Relaxed structures from a DFT study of interstitial N at the coincidence interface of Si-terminated CoSi2(111) with two sheets of graphene

They can include metastable forms and reference structures, such as a clean host or a free molecule. Learned potentials proposed many of the starting structures, and made any amorphous part.

A periodic cell (C84Co36NSi72), relaxed in r2SCAN+rVV10 with the first 69 atoms held:
193
Lattice="5.6295 9.7506 0 -11.259 0 0 0 0 20.6422" pbc="T T T"
C -9.938 0.454 15.361
C -2.432 0.453 15.366
C -4.844 0.918 15.366
C -1.091 0.918 15.361
C -7.257 1.382 15.364
C -3.504 1.382 15.369
C -9.669 1.847 15.358
C -5.916 1.847 15.364
C -8.33 2.31 15.364
C -0.823 2.311 15.358
C -3.235 2.775 15.366
C 0.517 2.775 15.361
C -5.648 3.239 15.358
C -1.894 3.239 15.364
C -8.061 3.704 15.366
C -4.308 3.704 15.361
C -6.72 4.168 15.361
C 0.786 4.169 15.366
C -1.627 4.632 15.364
C 2.126 4.632 15.369
C -4.04 5.097 15.358
C -0.287 5.098 15.364
C -6.452 5.561 15.358
C -2.7 5.56 15.364
C -5.112 6.025 15.361
C 2.394 6.025 15.366
C -0.019 6.489 15.358
C 3.735 6.489 15.364
C -2.432 6.954 15.366
C 1.321 6.954 15.361
C -4.844 7.419 15.366
C -1.091 7.419 15.361
C -3.504 7.883 15.369
C 4.002 7.883 15.364
C -5.916 8.348 15.364
C 1.59 8.347 15.358
C -0.823 8.812 15.358
C 2.929 8.811 15.364
C -3.236 9.276 15.366
C 0.517 9.275 15.361
C -1.895 9.74 15.364
C 5.611 9.74 15.358
Si -9.134 0.296 18.769
Si -5.378 0.299 18.769
Si -1.629 0.3 18.769
Si -3.504 3.547 18.769
Si 0.252 3.55 18.769
Si -7.258 3.551 18.769
Si -5.378 6.8 18.769
Si -1.629 6.801 18.769
Si 2.125 6.797 18.769
Co -9.133 2.464 19.424
Co -5.382 2.466 19.424
Co -1.626 2.467 19.424
Co -7.255 5.717 19.424
Co -3.503 5.714 19.424
Co 0.248 5.716 19.424
Co -5.382 8.966 19.424
Co -1.626 8.968 19.424
Co 2.126 8.964 19.424
Si -7.257 1.382 20.189
Si -3.504 1.382 20.186
Si 0.249 1.382 20.189
Si -5.38 4.632 20.189
Si -1.627 4.632 20.189
Si 2.126 4.632 20.186
Si -3.504 7.883 20.186
Si 0.249 7.883 20.189
Si 4.002 7.883 20.189
Si -9.132 2.464 1.065
Si -5.38 2.465 1.068
Si -1.629 2.466 1.066
Si -7.253 5.71 1.066
Si -3.504 5.711 1.066
Si 0.246 5.712 1.066
Si -5.38 8.964 1.06
Si -1.627 8.965 1.064
Si 2.124 8.969 1.066
Co -7.258 1.381 1.839
Co -3.505 1.388 1.846
Co 0.252 1.381 1.833
Co 2.126 4.631 1.84
Co -3.502 7.882 1.832
Co 0.249 7.881 1.841
Co 4.002 7.88 1.839
Co -5.375 4.626 1.85
Co -1.629 4.63 1.851
Si -9.135 0.296 2.571
Si -5.381 0.298 2.572
Si -1.626 0.299 2.555
Si -7.257 3.547 2.576
Si -3.5 3.549 2.621
Si 0.251 3.546 2.576
Si -5.377 6.798 2.561
Si -1.628 6.799 2.577
Si 2.125 6.797 2.566
Si -7.275 1.366 4.136
Si -3.526 1.399 4.149
Si 0.23 1.377 4.125
Si 2.119 4.615 4.136
Si -3.511 7.861 4.125
Si 0.237 7.873 4.136
Si 3.996 7.87 4.136
Si -5.368 4.595 4.154
Si -1.637 4.619 4.151
Co -1.657 0.309 4.843
Co -9.157 0.281 4.867
Co -5.395 0.296 4.872
Co -7.26 3.527 4.878
Co 0.238 3.533 4.877
Co -5.377 6.761 4.852
Co -1.641 6.786 4.879
Co 2.114 6.784 4.863
Co -3.486 3.547 4.954
Si -9.142 2.46 5.635
Si -7.261 5.697 5.634
Si 0.236 5.7 5.642
Si -5.42 8.939 5.585
Si -1.631 8.95 5.629
Si 2.111 8.959 5.63
Si -1.611 2.448 5.709
Si -5.381 2.458 5.668
Si -3.504 5.721 5.708
Si -9.11 0.304 7.107
Si -1.67 0.286 7.127
Si -5.393 6.763 7.141
Si -5.4 0.297 7.175
Si -7.261 3.519 7.181
Si 0.258 3.564 7.16
Si -1.603 6.783 7.166
Si 2.09 6.768 7.15
Si -3.44 3.566 7.261
Co -5.531 8.884 7.843
Co -9.155 2.43 7.925
Co -7.253 5.679 7.92
Co 0.241 5.699 7.935
Co -1.658 8.953 7.912
Co 2.098 8.97 7.916
Co -1.508 2.38 8.046
Co -5.349 2.472 7.953
Co -3.505 5.817 8.039
Si 3.868 7.797 8.5
Si -7.242 1.381 8.591
Si -3.491 1.369 8.594
Si -5.379 4.632 8.594
Si -1.627 4.617 8.647
Si 2.132 4.611 8.578
Si 0.237 7.883 8.577
Si -3.527 8.081 8.816
Si 0.459 1.226 8.873
N -4.668 9.335 9.395
C -6.234 0.454 12.03
C -2.481 0.456 12.039
C -4.894 0.919 12.02
C -7.307 1.383 12.034
C -2.214 1.849 12.043
C -4.627 2.312 12.02
C -7.038 2.777 12.02
C -3.286 2.777 12.025
C -5.699 3.24 12.019
C 1.808 3.24 12.036
C -8.111 3.705 12.021
C -0.605 3.704 12.036
C -3.019 4.17 12.028
C 0.735 4.169 12.029
C -5.43 4.634 12.026
C -1.677 4.634 12.027
C -7.843 5.099 12.016
C -4.09 5.099 12.038
C -6.503 5.563 12.027
C 1.003 5.562 12.018
C -1.409 6.028 12.034
C 2.344 6.027 12.013
C -0.069 6.491 12.028
C -6.234 6.955 12.047
C 2.612 7.42 12.018
C 0.199 7.884 12.028
C 3.952 7.884 12.037
C 1.54 8.349 12.021
C -0.873 8.813 12.044
C 1.808 9.741 12.023
C -8.648 0.919 12.072
C 0.198 1.383 12.084
C -9.719 1.848 12.069
C -0.874 2.313 12.059
C -3.821 6.491 12.062
C -2.481 6.955 12.059
C -4.894 7.42 12.082
C -2.213 8.349 12.072
C -4.626 8.812 12.119
C -3.286 9.277 12.105
C 4.221 9.278 12.061
C 5.56 9.74 12.105

A periodic cell (C84Co36NSi72), relaxed in r2SCAN+rVV10 with the first 69 atoms held:
193
Lattice="5.6295 9.7506 0 -11.259 0 0 0 0 20.6422" pbc="T T T"
C -9.938 0.454 15.361
C -2.432 0.453 15.366
C -4.844 0.918 15.366
C -1.091 0.918 15.361
C -7.257 1.382 15.364
C -3.504 1.382 15.369
C -9.669 1.847 15.358
C -5.916 1.847 15.364
C -8.33 2.31 15.364
C -0.823 2.311 15.358
C -3.235 2.775 15.366
C 0.517 2.775 15.361
C -5.648 3.239 15.358
C -1.894 3.239 15.364
C -8.061 3.704 15.366
C -4.308 3.704 15.361
C -6.72 4.168 15.361
C 0.786 4.169 15.366
C -1.627 4.632 15.364
C 2.126 4.632 15.369
C -4.04 5.097 15.358
C -0.287 5.098 15.364
C -6.452 5.561 15.358
C -2.7 5.56 15.364
C -5.112 6.025 15.361
C 2.394 6.025 15.366
C -0.019 6.489 15.358
C 3.735 6.489 15.364
C -2.432 6.954 15.366
C 1.321 6.954 15.361
C -4.844 7.419 15.366
C -1.091 7.419 15.361
C -3.504 7.883 15.369
C 4.002 7.883 15.364
C -5.916 8.348 15.364
C 1.59 8.347 15.358
C -0.823 8.812 15.358
C 2.929 8.811 15.364
C -3.236 9.276 15.366
C 0.517 9.275 15.361
C -1.895 9.74 15.364
C 5.611 9.74 15.358
Si -9.134 0.296 18.769
Si -5.378 0.299 18.769
Si -1.629 0.3 18.769
Si -3.504 3.547 18.769
Si 0.252 3.55 18.769
Si -7.258 3.551 18.769
Si -5.378 6.8 18.769
Si -1.629 6.801 18.769
Si 2.125 6.797 18.769
Co -9.133 2.464 19.424
Co -5.382 2.466 19.424
Co -1.626 2.467 19.424
Co -7.255 5.717 19.424
Co -3.503 5.714 19.424
Co 0.248 5.716 19.424
Co -5.382 8.966 19.424
Co -1.626 8.968 19.424
Co 2.126 8.964 19.424
Si -7.257 1.382 20.189
Si -3.504 1.382 20.186
Si 0.249 1.382 20.189
Si -5.38 4.632 20.189
Si -1.627 4.632 20.189
Si 2.126 4.632 20.186
Si -3.504 7.883 20.186
Si 0.249 7.883 20.189
Si 4.002 7.883 20.189
Si -9.145 2.458 1.068
Si -5.38 2.462 1.071
Si -1.63 2.46 1.068
Si -7.257 5.718 1.069
Si -3.509 5.715 1.069
Si 0.242 5.711 1.066
Si -5.388 8.968 1.067
Si -1.636 8.965 1.066
Si 2.127 8.967 1.069
Co -7.266 1.379 1.843
Co 0.24 1.377 1.846
Co -5.381 4.632 1.849
Co -1.633 4.629 1.843
Co 2.12 4.628 1.836
Co -3.511 7.884 1.846
Co 0.244 7.882 1.831
Co -3.501 1.378 1.852
Co 4.001 7.886 1.85
Si -9.144 0.298 2.597
Si -5.385 0.296 2.569
Si -1.63 0.297 2.627
Si -7.261 3.547 2.566
Si -3.506 3.546 2.592
Si 0.243 3.544 2.59
Si -5.384 6.799 2.59
Si -1.633 6.798 2.568
Si 2.119 6.799 2.561
Si -7.286 1.373 4.143
Si 0.229 1.371 4.137
Si -1.64 4.621 4.142
Si 2.102 4.614 4.135
Si -3.528 7.885 4.149
Si 0.224 7.871 4.123
Si -3.506 1.359 4.153
Si -5.378 4.626 4.154
Si 3.988 7.884 4.151
Co -9.165 0.297 4.909
Co -5.41 0.285 4.863
Co -7.271 3.542 4.861
Co -3.498 3.524 4.902
Co 0.224 3.531 4.894
Co -5.396 6.802 4.899
Co -1.651 6.795 4.865
Co 2.102 6.785 4.852
Co -1.628 0.288 4.958
Si -5.392 2.451 5.636
Si -7.278 5.712 5.635
Si 0.222 5.715 5.629
Si 2.073 8.936 5.626
Si -1.637 2.447 5.707
Si -9.144 2.465 5.659
Si -3.517 5.702 5.654
Si -5.389 8.954 5.705
Si -1.656 8.956 5.655
Si -7.247 3.556 7.143
Si 0.251 3.58 7.147
Si 2.085 6.779 7.143
Si -1.753 0.234 7.205
Si -9.134 0.322 7.196
Si -5.422 0.275 7.156
Si -3.471 3.514 7.208
Si -5.391 6.812 7.2
Si -1.65 6.791 7.159
Co -5.394 2.473 7.915
Co -7.261 5.695 7.918
Co -3.517 5.689 7.931
Co 0.215 5.705 7.918
Co 2.071 8.934 7.928
Co -1.671 8.959 7.949
Co -9.07 2.493 7.959
Co -5.408 8.956 8.021
Co -1.613 2.413 8.059
N -0.715 0.737 8.598
Si -3.627 1.34 8.578
Si -7.207 1.372 8.578
Si -5.389 4.623 8.575
Si -1.648 4.626 8.592
Si 2.118 4.687 8.562
Si -3.522 7.831 8.557
Si 3.881 7.784 8.585
Si 0.204 7.862 8.591
Si 0.454 1.889 8.962
C -6.221 0.422 12.002
C -2.469 0.422 11.995
C -8.634 0.887 12.014
C -4.882 0.887 12
C -7.294 1.351 12.004
C 0.212 1.351 12.01
C -9.704 1.816 12.028
C -2.202 1.816 11.999
C -4.615 2.28 12.001
C -0.863 2.281 12.01
C -7.026 2.745 12.008
C -3.275 2.744 11.998
C -5.686 3.208 12.006
C 1.821 3.209 12.029
C -8.098 3.674 12.016
C -0.593 3.673 12.013
C -3.006 4.137 12
C 0.748 4.137 12.021
C -5.418 4.602 12.004
C -1.666 4.602 12.002
C -7.831 5.067 12.01
C -4.077 5.066 12.002
C -6.491 5.53 12.004
C 1.015 5.531 12.014
C -1.397 5.996 12.005
C 2.356 5.995 12.009
C -3.809 6.458 12
C -0.057 6.458 12.012
C -6.222 6.922 11.994
C -2.469 6.923 12.001
C -4.882 7.386 11.994
C 2.623 7.387 12
C 0.212 7.852 12.009
C 3.964 7.851 11.99
C -2.201 8.317 12.004
C 1.552 8.316 12.005
C -4.614 8.78 11.998
C -0.861 8.781 12.008
C -3.273 9.245 12.005
C 4.233 9.245 11.991
C 1.82 9.708 11.999
C 5.572 9.707 11.999

A periodic cell (C84Co36Si72), relaxed in r2SCAN+rVV10 with the first 69 atoms held:
192
Lattice="5.6295 9.7506 0 -11.259 0 0 0 0 20.6422" pbc="T T T"
C -9.938 0.454 15.361
C -2.432 0.453 15.366
C -4.844 0.918 15.366
C -1.091 0.918 15.361
C -7.257 1.382 15.364
C -3.504 1.382 15.369
C -9.669 1.847 15.358
C -5.916 1.847 15.364
C -8.33 2.31 15.364
C -0.823 2.311 15.358
C -3.235 2.775 15.366
C 0.517 2.775 15.361
C -5.648 3.239 15.358
C -1.894 3.239 15.364
C -8.061 3.704 15.366
C -4.308 3.704 15.361
C -6.72 4.168 15.361
C 0.786 4.169 15.366
C -1.627 4.632 15.364
C 2.126 4.632 15.369
C -4.04 5.097 15.358
C -0.287 5.098 15.364
C -6.452 5.561 15.358
C -2.7 5.56 15.364
C -5.112 6.025 15.361
C 2.394 6.025 15.366
C -0.019 6.489 15.358
C 3.735 6.489 15.364
C -2.432 6.954 15.366
C 1.321 6.954 15.361
C -4.844 7.419 15.366
C -1.091 7.419 15.361
C -3.504 7.883 15.369
C 4.002 7.883 15.364
C -5.916 8.348 15.364
C 1.59 8.347 15.358
C -0.823 8.812 15.358
C 2.929 8.811 15.364
C -3.236 9.276 15.366
C 0.517 9.275 15.361
C -1.895 9.74 15.364
C 5.611 9.74 15.358
Si -9.134 0.296 18.769
Si -5.378 0.299 18.769
Si -1.629 0.3 18.769
Si -3.504 3.547 18.769
Si 0.252 3.55 18.769
Si -7.258 3.551 18.769
Si -5.378 6.8 18.769
Si -1.629 6.801 18.769
Si 2.125 6.797 18.769
Co -9.133 2.464 19.424
Co -5.382 2.466 19.424
Co -1.626 2.467 19.424
Co -7.255 5.717 19.424
Co -3.503 5.714 19.424
Co 0.248 5.716 19.424
Co -5.382 8.966 19.424
Co -1.626 8.968 19.424
Co 2.126 8.964 19.424
Si -7.257 1.382 20.189
Si -3.504 1.382 20.186
Si 0.249 1.382 20.189
Si -5.38 4.632 20.189
Si -1.627 4.632 20.189
Si 2.126 4.632 20.186
Si -3.504 7.883 20.186
Si 0.249 7.883 20.189
Si 4.002 7.883 20.189
Si -9.135 2.464 1.068
Si -5.382 2.465 1.068
Si -1.628 2.465 1.068
Si -7.258 5.715 1.068
Si -3.505 5.714 1.068
Si 0.248 5.715 1.068
Si -5.382 8.965 1.068
Si -1.628 8.965 1.068
Si 2.124 8.964 1.068
Co -7.258 1.382 1.845
Co -3.504 1.382 1.843
Co 0.249 1.382 1.845
Co -5.381 4.632 1.845
Co -1.628 4.632 1.845
Co 2.125 4.632 1.843
Co -3.504 7.882 1.843
Co 0.248 7.882 1.845
Co 4.002 7.882 1.845
Si -9.134 0.298 2.577
Si -5.381 0.298 2.577
Si -1.628 0.299 2.577
Si -7.258 3.549 2.577
Si -3.505 3.548 2.577
Si 0.249 3.549 2.577
Si -5.381 6.799 2.577
Si -1.628 6.799 2.577
Si 2.125 6.798 2.577
Si -7.271 1.371 4.146
Si -3.517 1.371 4.145
Si 0.235 1.371 4.146
Si -5.394 4.621 4.146
Si -1.641 4.621 4.146
Si 2.112 4.621 4.145
Si -3.518 7.871 4.145
Si 0.235 7.871 4.146
Si 3.988 7.871 4.146
Co -9.147 0.287 4.879
Co -5.394 0.288 4.879
Co -1.641 0.287 4.879
Co -7.271 3.537 4.879
Co -3.518 3.537 4.879
Co 0.235 3.538 4.879
Co -5.394 6.788 4.879
Co -1.641 6.788 4.879
Co 2.112 6.787 4.879
Si -9.147 2.455 5.652
Si -5.393 2.455 5.653
Si -1.64 2.454 5.652
Si -7.27 5.705 5.652
Si -3.517 5.705 5.652
Si 0.236 5.705 5.653
Si -5.393 8.955 5.653
Si -1.64 8.955 5.652
Si 2.112 8.955 5.652
Si -9.147 0.287 7.181
Si -5.395 0.287 7.18
Si -1.641 0.286 7.181
Si -7.271 3.536 7.181
Si -3.517 3.537 7.181
Si 0.235 3.538 7.18
Si -5.395 6.788 7.18
Si -1.641 6.786 7.181
Si 2.112 6.787 7.181
Co -9.148 2.453 7.935
Co -5.395 2.453 7.937
Co -1.641 2.453 7.936
Co -7.271 5.703 7.936
Co -3.519 5.703 7.935
Co 0.234 5.703 7.937
Co -5.395 8.953 7.937
Co -1.641 8.953 7.936
Co 2.111 8.953 7.935
Si -7.272 1.369 8.591
Si -3.518 1.369 8.583
Si 0.235 1.37 8.585
Si -5.395 4.62 8.585
Si -1.643 4.619 8.591
Si 2.111 4.619 8.583
Si -3.518 7.87 8.583
Si 0.234 7.87 8.585
Si 3.986 7.869 8.591
C -6.315 0.396 11.998
C -2.562 0.397 11.999
C -8.728 0.861 11.997
C -4.975 0.86 11.999
C -7.387 1.325 11.993
C 0.119 1.325 12.004
C -9.799 1.789 12.002
C -2.294 1.79 12.001
C -4.707 2.254 12
C -0.954 2.254 12.004
C -7.119 2.719 11.998
C -3.366 2.718 11.999
C -5.779 3.182 12.003
C 1.728 3.182 12
C -8.191 3.647 12
C -0.685 3.646 11.998
C -3.099 4.111 11.997
C 0.655 4.11 11.999
C -5.511 4.575 12.004
C -1.758 4.575 11.993
C -7.923 5.04 12.001
C -4.17 5.04 12.002
C -6.583 5.504 12.004
C 0.922 5.504 12.001
C -1.489 5.969 11.998
C 2.263 5.968 11.999
C -3.902 6.432 12
C -0.149 6.432 12.003
C -6.315 6.896 11.998
C -2.562 6.897 11.999
C -4.975 7.361 11.999
C 2.531 7.361 11.997
C 0.119 7.825 12.004
C 3.872 7.825 11.993
C -2.294 8.29 12.001
C 1.46 8.29 12.002
C -4.707 8.754 12
C -0.954 8.754 12.004
C -3.367 9.218 11.999
C 4.14 9.219 11.998
C 1.728 9.682 12
C 5.48 9.682 12.003

A periodic cell (C84Co36NSi72), relaxed in r2SCAN+rVV10 with the first 69 atoms held:
193
Lattice="5.6295 9.7506 0 -11.259 0 0 0 0 20.6422" pbc="T T T"
C -9.938 0.454 15.361
C -2.432 0.453 15.366
C -4.844 0.918 15.366
C -1.091 0.918 15.361
C -7.257 1.382 15.364
C -3.504 1.382 15.369
C -9.669 1.847 15.358
C -5.916 1.847 15.364
C -8.33 2.31 15.364
C -0.823 2.311 15.358
C -3.235 2.775 15.366
C 0.517 2.775 15.361
C -5.648 3.239 15.358
C -1.894 3.239 15.364
C -8.061 3.704 15.366
C -4.308 3.704 15.361
C -6.72 4.168 15.361
C 0.786 4.169 15.366
C -1.627 4.632 15.364
C 2.126 4.632 15.369
C -4.04 5.097 15.358
C -0.287 5.098 15.364
C -6.452 5.561 15.358
C -2.7 5.56 15.364
C -5.112 6.025 15.361
C 2.394 6.025 15.366
C -0.019 6.489 15.358
C 3.735 6.489 15.364
C -2.432 6.954 15.366
C 1.321 6.954 15.361
C -4.844 7.419 15.366
C -1.091 7.419 15.361
C -3.504 7.883 15.369
C 4.002 7.883 15.364
C -5.916 8.348 15.364
C 1.59 8.347 15.358
C -0.823 8.812 15.358
C 2.929 8.811 15.364
C -3.236 9.276 15.366
C 0.517 9.275 15.361
C -1.895 9.74 15.364
C 5.611 9.74 15.358
Si -9.134 0.296 18.769
Si -5.378 0.299 18.769
Si -1.629 0.3 18.769
Si -3.504 3.547 18.769
Si 0.252 3.55 18.769
Si -7.258 3.551 18.769
Si -5.378 6.8 18.769
Si -1.629 6.801 18.769
Si 2.125 6.797 18.769
Co -9.133 2.464 19.424
Co -5.382 2.466 19.424
Co -1.626 2.467 19.424
Co -7.255 5.717 19.424
Co -3.503 5.714 19.424
Co 0.248 5.716 19.424
Co -5.382 8.966 19.424
Co -1.626 8.968 19.424
Co 2.126 8.964 19.424
Si -7.257 1.382 20.189
Si -3.504 1.382 20.186
Si 0.249 1.382 20.189
Si -5.38 4.632 20.189
Si -1.627 4.632 20.189
Si 2.126 4.632 20.186
Si -3.504 7.883 20.186
Si 0.249 7.883 20.189
Si 4.002 7.883 20.189
Si -9.134 2.459 1.068
Si -5.39 2.458 1.068
Si -1.624 2.462 1.071
Si -7.26 5.71 1.066
Si -3.502 5.716 1.069
Si 0.247 5.714 1.069
Si -5.376 8.967 1.069
Si -1.631 8.967 1.067
Si 2.12 8.964 1.066
Co -7.263 1.377 1.846
Co -3.51 1.378 1.84
Co -5.383 4.627 1.838
Co -1.624 4.631 1.85
Co 2.123 4.627 1.841
Co -3.502 7.885 1.848
Co 0.245 7.883 1.848
Co 4 7.881 1.831
Co 0.255 1.377 1.854
Si -9.132 0.295 2.628
Si -5.387 0.297 2.596
Si -1.629 0.295 2.569
Si -7.26 3.543 2.59
Si -3.504 3.546 2.566
Si 0.251 3.545 2.593
Si -5.383 6.798 2.561
Si -1.628 6.798 2.591
Si 2.124 6.796 2.569
Si -7.27 1.368 4.137
Si -3.526 1.37 4.141
Si -5.396 4.611 4.136
Si 2.12 4.619 4.141
Si -3.511 7.881 4.149
Si 3.984 7.868 4.123
Si 0.255 1.357 4.155
Si -1.617 4.623 4.154
Si 0.232 7.881 4.151
Co -5.405 0.294 4.908
Co -1.649 0.282 4.862
Co -7.274 3.527 4.895
Co -3.51 3.539 4.861
Co 0.264 3.522 4.903
Co -5.396 6.782 4.852
Co -1.635 6.8 4.9
Co 2.11 6.792 4.865
Co -9.125 0.285 4.958
Si -1.631 2.447 5.636
Si -7.276 5.712 5.63
Si -3.517 5.709 5.635
Si -5.424 8.933 5.626
Si -9.135 2.444 5.709
Si -5.382 2.461 5.659
Si 0.245 5.699 5.655
Si -1.628 8.951 5.706
Si 2.104 8.953 5.654
Si -7.245 3.575 7.149
Si -3.483 3.552 7.143
Si -5.412 6.775 7.142
Si -9.248 0.231 7.205
Si -5.372 0.318 7.195
Si -1.659 0.27 7.155
Si 0.293 3.51 7.21
Si -1.628 6.808 7.201
Si 2.113 6.788 7.159
Co -1.63 2.469 7.915
Co -7.28 5.701 7.918
Co -3.499 5.692 7.917
Co 0.246 5.685 7.933
Co -5.425 8.931 7.928
Co 2.092 8.955 7.948
Co -5.305 2.489 7.96
Co -1.645 8.953 8.024
Co -9.107 2.408 8.062
N -8.208 0.734 8.6
Si 0.137 1.336 8.579
Si -3.443 1.368 8.569
Si -1.627 4.62 8.581
Si 2.116 4.622 8.587
Si -5.377 4.682 8.562
Si -3.614 7.781 8.578
Si 0.242 7.827 8.559
Si 3.967 7.858 8.598
Si -7.04 1.888 8.969
C -6.297 0.445 11.987
C -2.545 0.447 11.999
C -8.713 0.911 11.996
C -4.957 0.911 11.995
C -7.372 1.375 11.99
C 0.135 1.375 12.006
C -9.784 1.84 12.004
C -2.277 1.841 12.003
C -4.69 2.305 12.005
C -0.938 2.304 12.006
C -7.102 2.772 12.007
C -3.349 2.769 12.002
C -5.761 3.234 12.018
C 1.744 3.233 12.007
C -8.176 3.7 12.013
C -0.669 3.696 11.999
C -3.082 4.162 12
C 0.671 4.161 12.003
C -5.494 4.627 12.017
C -1.741 4.626 11.992
C -7.907 5.092 12.014
C -4.153 5.091 12.009
C -6.567 5.556 12.016
C 0.939 5.554 12.003
C -1.473 6.019 11.993
C 2.279 6.019 12.005
C -3.885 6.483 12.002
C -0.133 6.482 11.999
C -6.298 6.947 12.005
C -2.546 6.947 11.993
C -4.958 7.411 12.002
C 2.547 7.412 11.999
C 0.136 7.875 11.995
C 3.888 7.876 11.997
C -2.278 8.34 11.989
C 1.476 8.34 11.997
C -4.691 8.804 12.001
C -0.937 8.803 11.988
C -3.351 9.268 11.994
C 4.157 9.269 11.999
C 1.745 9.733 11.996
C 5.497 9.733 12.005

A periodic cell (C84Co36NSi72), relaxed in r2SCAN+rVV10 with the first 69 atoms held:
193
Lattice="5.6295 9.7506 0 -11.259 0 0 0 0 20.6422" pbc="T T T"
C -9.938 0.454 15.361
C -2.432 0.453 15.366
C -4.844 0.918 15.366
C -1.091 0.918 15.361
C -7.257 1.382 15.364
C -3.504 1.382 15.369
C -9.669 1.847 15.358
C -5.916 1.847 15.364
C -8.33 2.31 15.364
C -0.823 2.311 15.358
C -3.235 2.775 15.366
C 0.517 2.775 15.361
C -5.648 3.239 15.358
C -1.894 3.239 15.364
C -8.061 3.704 15.366
C -4.308 3.704 15.361
C -6.72 4.168 15.361
C 0.786 4.169 15.366
C -1.627 4.632 15.364
C 2.126 4.632 15.369
C -4.04 5.097 15.358
C -0.287 5.098 15.364
C -6.452 5.561 15.358
C -2.7 5.56 15.364
C -5.112 6.025 15.361
C 2.394 6.025 15.366
C -0.019 6.489 15.358
C 3.735 6.489 15.364
C -2.432 6.954 15.366
C 1.321 6.954 15.361
C -4.844 7.419 15.366
C -1.091 7.419 15.361
C -3.504 7.883 15.369
C 4.002 7.883 15.364
C -5.916 8.348 15.364
C 1.59 8.347 15.358
C -0.823 8.812 15.358
C 2.929 8.811 15.364
C -3.236 9.276 15.366
C 0.517 9.275 15.361
C -1.895 9.74 15.364
C 5.611 9.74 15.358
Si -9.134 0.296 18.769
Si -5.378 0.299 18.769
Si -1.629 0.3 18.769
Si -3.504 3.547 18.769
Si 0.252 3.55 18.769
Si -7.258 3.551 18.769
Si -5.378 6.8 18.769
Si -1.629 6.801 18.769
Si 2.125 6.797 18.769
Co -9.133 2.464 19.424
Co -5.382 2.466 19.424
Co -1.626 2.467 19.424
Co -7.255 5.717 19.424
Co -3.503 5.714 19.424
Co 0.248 5.716 19.424
Co -5.382 8.966 19.424
Co -1.626 8.968 19.424
Co 2.126 8.964 19.424
Si -7.257 1.382 20.189
Si -3.504 1.382 20.186
Si 0.249 1.382 20.189
Si -5.38 4.632 20.189
Si -1.627 4.632 20.189
Si 2.126 4.632 20.186
Si -3.504 7.883 20.186
Si 0.249 7.883 20.189
Si 4.002 7.883 20.189
Si -9.128 2.463 1.071
Si -5.379 2.461 1.068
Si -1.635 2.46 1.068
Si -7.257 5.717 1.069
Si -3.506 5.712 1.066
Si 0.253 5.719 1.069
Si -5.385 8.966 1.066
Si -1.621 8.969 1.069
Si 2.123 8.969 1.067
Co -3.508 1.379 1.843
Co 0.245 1.38 1.842
Co -5.381 4.63 1.843
Co -1.628 4.63 1.837
Co 2.131 4.633 1.847
Co -3.504 7.883 1.829
Co 4 7.886 1.848
Co -7.249 1.38 1.855
Co 0.253 7.888 1.851
Si -9.133 0.297 2.569
Si -5.377 0.298 2.629
Si -1.632 0.3 2.597
Si -7.253 3.548 2.593
Si -3.504 3.546 2.589
Si 0.251 3.549 2.564
Si -5.38 6.799 2.569
Si -1.628 6.801 2.561
Si 2.128 6.8 2.591
Si -3.513 1.374 4.135
Si 0.232 1.376 4.143
Si -5.382 4.625 4.142
Si -1.639 4.618 4.135
Si -3.517 7.875 4.122
Si -7.246 1.362 4.155
Si 2.141 4.629 4.152
Si 0.247 7.888 4.151
Si 3.989 7.888 4.151
Co -9.15 0.288 4.863
Co -1.647 0.3 4.908
Co -7.238 3.528 4.903
Co -3.516 3.534 4.892
Co 0.249 3.546 4.859
Co -5.392 6.799 4.865
Co -1.638 6.789 4.852
Co 2.122 6.805 4.9
Co -5.367 0.292 4.96
Si -9.133 2.454 5.635
Si -3.518 5.719 5.628
Si 0.241 5.716 5.636
Si -1.665 8.94 5.627
Si -5.376 2.451 5.709
Si -1.624 2.469 5.656
Si -7.256 5.706 5.655
Si -5.397 8.96 5.656
Si 2.13 8.957 5.706
Si -3.485 3.587 7.144
Si 0.278 3.562 7.141
Si -1.652 6.783 7.143
Si -5.488 0.241 7.209
Si -9.157 0.278 7.157
Si -1.612 0.327 7.196
Si -7.207 3.518 7.21
Si -5.388 6.797 7.159
Si 2.132 6.816 7.201
Co -9.13 2.477 7.914
Co -7.253 5.692 7.932
Co -3.522 5.711 7.916
Co 0.261 5.7 7.919
Co -1.664 8.939 7.929
Co -1.542 2.5 7.954
Co -5.408 8.964 7.95
Co 2.114 8.96 8.022
Co -5.348 2.418 8.062
N -4.44 0.745 8.6
Si -7.363 1.345 8.586
Si 0.316 1.377 8.57
Si -5.383 4.632 8.588
Si 2.133 4.627 8.575
Si -1.62 4.692 8.568
Si 0.147 7.789 8.58
Si 4 7.834 8.564
Si -3.532 7.867 8.59
Si -3.28 1.91 8.956
C -6.347 0.387 12.009
C -2.593 0.387 12.017
C -8.76 0.853 12.003
C -5.007 0.852 12.017
C -7.419 1.317 12.002
C 0.087 1.316 12.013
C -9.831 1.782 12.007
C -2.324 1.781 12.027
C -4.741 2.245 12.023
C -0.985 2.245 12.02
C -7.151 2.711 12.008
C -3.399 2.711 12.021
C -5.812 3.174 12.018
C 1.695 3.174 12.003
C -8.224 3.639 12.004
C -0.717 3.638 12.005
C -3.131 4.105 12.012
C 0.623 4.103 12.001
C -5.543 4.567 12.017
C -1.79 4.568 12.002
C -7.955 5.032 12.005
C -4.202 5.032 12.015
C -6.615 5.496 12.012
C 0.89 5.496 12
C -1.521 5.961 12.002
C 2.231 5.96 11.999
C -3.934 6.425 12.009
C -0.181 6.424 12.005
C -6.346 6.888 12.005
C -2.594 6.889 12.005
C -5.006 7.353 12.007
C 2.499 7.353 11.998
C 0.087 7.817 12.006
C 3.84 7.816 12
C -2.326 8.282 12.006
C 1.427 8.281 12.004
C -4.739 8.746 12.007
C -0.986 8.746 12.01
C -3.398 9.21 12.005
C 4.109 9.209 12.008
C 1.695 9.674 12.013
C 5.449 9.673 12.013
